Relaxed structures from a DFT study of these cases:
- a (001) superlattice of perovskite SrTiO3 and LaAlO3; 2 and 2 cation planes in turn, stress-free
- perovskite LaAlO3; stress-free

They can include metastable forms, forms that only their symmetry keeps from distorting, and reference structures, such as a clean host or a free molecule. Many lattices were held, and may come from another functional. Learned potentials proposed many of the starting structures, and made any amorphous part.

A crystal, started in the perovskite structure (AlLaSrTiO6), relaxed in PBEsol with the lattice free:
{"group": "P4bm", "cell": {"a": 5.403, "c": 15.477}, "sites": [["Al", "2a", 0, 0, 0.1298], ["Al", "2a", 0, 0, 0.3714], ["La", "2b", 0, 0.5, 0.2457], ["La", "2b", 0, 0.5, 0.4899], ["O", "2a", 0, 0, 0.0049], ["O", "2a", 0, 0, 0.252], ["O", "2a", 0, 0, 0.4954], ["O", "2a", 0, 0, 0.7463], ["O", "4c", 0.2006, 0.2994, 0.6178], ["O", "4c", 0.2233, 0.7233, 0.3746], ["O", "4c", 0.2245, 0.7245, 0.8759], ["O", "4c", 0.2405, 0.2595, 0.132], ["Sr", "2b", 0, 0.5, 0.0121], ["Sr", "2b", 0, 0.5, 0.7559], ["Ti", "2a", 0, 0, 0.6255], ["Ti", "2a", 0, 0, 0.8852]]}

A crystal, started in the perovskite structure (AlLaSrTiO6), relaxed in r2SCAN+rVV10 with the lattice free:
{"group": "P4bm", "cell": {"a": 5.413, "c": 15.476}, "sites": [["Al", "2a", 0, 0, 0.1296], ["Al", "2a", 0, 0, 0.371], ["La", "2b", 0, 0.5, 0.2456], ["La", "2b", 0, 0.5, 0.4893], ["O", "2a", 0, 0, 0.0053], ["O", "2a", 0, 0, 0.2518], ["O", "2a", 0, 0, 0.495], ["O", "2a", 0, 0, 0.7464], ["O", "4c", 0.2032, 0.2968, 0.618], ["O", "4c", 0.2305, 0.7305, 0.8762], ["O", "4c", 0.2316, 0.7316, 0.3744], ["O", "4c", 0.2445, 0.2555, 0.1317], ["Sr", "2b", 0, 0.5, 0.0121], ["Sr", "2b", 0, 0.5, 0.7563], ["Ti", "2a", 0, 0, 0.6257], ["Ti", "2a", 0, 0, 0.8856]]}

A crystal, started in the perovskite structure (AlLaSrTiO6), relaxed in LDA with the lattice free:
{"group": "P4bm", "cell": {"a": 5.356, "c": 15.342}, "sites": [["Al", "2a", 0, 0, 0.1293], ["Al", "2a", 0, 0, 0.3713], ["La", "2b", 0, 0.5, 0.2456], ["La", "2b", 0, 0.5, 0.4896], ["O", "2a", 0, 0, 0.005], ["O", "2a", 0, 0, 0.2518], ["O", "2a", 0, 0, 0.4956], ["O", "2a", 0, 0, 0.7469], ["O", "4c", 0.1997, 0.3003, 0.6182], ["O", "4c", 0.222, 0.722, 0.8758], ["O", "4c", 0.2283, 0.7283, 0.3748], ["O", "4c", 0.242, 0.258, 0.1318], ["Sr", "2b", 0, 0.5, 0.0119], ["Sr", "2b", 0, 0.5, 0.7558], ["Ti", "2a", 0, 0, 0.6257], ["Ti", "2a", 0, 0, 0.8849]]}
